Relaxed structures: NiAl(110) on LaOBr(001) (matlockite structure)

The metal film is strained to fit the substrate, and the learned potential PET-MAD placed it. DFT then relaxed the substrate's upper half and the film's two nearest planes, with the rest of the film rigid.

The substrate's slab alone (16 Br, 16 La and 16 O atoms), relaxed in r2SCAN+rVV10:
48
Lattice="4.1434 4.1434 0 -8.2869 8.2869 0 0 0 34.3736" pbc="T T F"
Br -2.073 4.141 5.5
Br 2.07 4.141 5.5
Br -6.217 8.285 5.5
Br -2.073 8.285 5.5
La -0.002 2.07 7.087
La -4.145 6.213 7.087
La -0.002 6.213 7.087
La -4.145 10.357 7.087
O 2.07 2.07 8.278
O -0.002 4.142 8.278
O 4.141 4.142 8.278
O -2.074 6.213 8.278
O 2.07 6.213 8.278
O -4.146 8.285 8.278
O -0.002 8.285 8.278
O -2.074 10.357 8.278
La -2.074 4.142 9.472
La 2.07 4.142 9.472
La -6.217 8.285 9.472
La -2.074 8.285 9.472
Br 0 2.072 10.97
Br -4.143 6.215 10.97
Br 0 6.215 10.97
Br -4.143 10.359 10.97
Br -2.071 4.141 13.09
Br 2.072 4.141 13.091
Br -6.215 8.286 13.09
Br -2.071 8.285 13.089
La 0 2.068 14.608
La -4.143 6.212 14.606
La 0 6.212 14.607
La -4.143 10.355 14.608
O 0 4.139 15.804
O -2.072 6.211 15.802
O 2.072 6.211 15.805
O -4.144 8.283 15.804
O 0 8.283 15.802
O -6.215 10.355 15.807
O -2.072 10.355 15.803
O -4.143 12.427 15.807
La -2.073 4.14 17.002
La 2.071 4.14 17.003
La -6.214 8.282 17.003
La -2.071 8.283 17.003
Br -0.004 2.071 18.609
Br -4.147 6.207 18.6
Br -0.006 6.21 18.598
Br -4.14 10.352 18.605

The substrate's slab alone (16 Br, 16 La and 16 O atoms), relaxed in r2SCAN+rVV10:
48
Lattice="4.1434 4.1434 0 -8.2869 8.2869 0 0 0 34.3736" pbc="T T F"
Br -2.073 4.141 5.5
Br 2.07 4.141 5.5
Br -6.217 8.285 5.5
Br -2.073 8.285 5.5
La -0.002 2.07 7.087
La -4.145 6.213 7.087
La -0.002 6.213 7.087
La -4.145 10.357 7.087
O 2.07 2.07 8.278
O -0.002 4.142 8.278
O 4.141 4.142 8.278
O -2.074 6.213 8.278
O 2.07 6.213 8.278
O -4.146 8.285 8.278
O -0.002 8.285 8.278
O -2.074 10.357 8.278
La -2.074 4.142 9.472
La 2.07 4.142 9.472
La -6.217 8.285 9.472
La -2.074 8.285 9.472
Br 0 2.072 10.97
Br -4.143 6.215 10.97
Br 0 6.215 10.97
Br -4.143 10.359 10.97
Br -2.072 4.143 13.006
Br 2.072 4.143 13.006
Br -6.215 8.287 13.006
Br -2.072 8.287 13.006
La -0.002 2.07 14.503
La -4.145 6.213 14.503
La -0.002 6.213 14.503
La -4.145 10.357 14.503
O 2.069 2.07 15.696
O -0.003 4.141 15.696
O 4.141 4.141 15.696
O -2.074 6.213 15.696
O 2.069 6.213 15.696
O -4.146 8.285 15.696
O -0.002 8.285 15.696
O -2.074 10.357 15.696
La -2.074 4.141 16.887
La 2.069 4.141 16.887
La -6.218 8.285 16.887
La -2.074 8.285 16.887
Br -0.002 2.07 18.474
Br -4.146 6.213 18.474
Br -0.002 6.213 18.474
Br -4.146 10.356 18.474

The strained film alone (24 Al and 24 Ni atoms), relaxed in r2SCAN+rVV10:
48
Lattice="4.1434 4.1434 0 -8.2869 8.2869 0 0 0 34.3736" pbc="T T F"
Al 0.523 2.963 20.641
Al 2.595 5.035 20.641
Al -2.239 5.725 20.641
Al -0.168 7.797 20.641
Al -5.002 8.487 20.641
Al -2.93 10.559 20.641
Ni -1.894 3.308 20.867
Ni 0.178 5.379 20.867
Ni -4.656 6.07 20.867
Ni -2.584 8.142 20.867
Ni -7.419 8.832 20.867
Ni -5.347 10.904 20.867
Al -0.858 4.344 22.744
Al 1.214 6.415 22.744
Al -3.62 7.106 22.744
Al -1.549 9.178 22.744
Al -6.383 9.868 22.744
Al -4.311 11.94 22.744
Ni -0.513 1.927 22.779
Ni 1.559 3.998 22.779
Ni -3.275 4.689 22.779
Ni -1.203 6.761 22.779
Ni -6.037 7.451 22.779
Ni -3.966 9.523 22.779
Al 0.523 2.963 24.753
Ni -1.894 3.308 24.753
Al 2.595 5.034 24.753
Ni 0.178 5.38 24.753
Al -2.239 5.725 24.753
Ni -4.656 6.07 24.753
Al -0.167 7.797 24.753
Ni -2.585 8.142 24.753
Al -5.001 8.487 24.753
Ni -7.419 8.832 24.753
Al -2.93 10.559 24.753
Ni -5.347 10.904 24.753
Ni -0.513 1.927 26.773
Ni 1.559 3.998 26.773
Al -0.858 4.344 26.773
Ni -3.275 4.689 26.773
Al 1.214 6.415 26.773
Ni -1.203 6.761 26.773
Al -3.62 7.106 26.773
Ni -6.037 7.451 26.773
Al -1.549 9.178 26.773
Ni -3.966 9.523 26.773
Al -6.383 9.868 26.773
Al -4.311 11.94 26.773
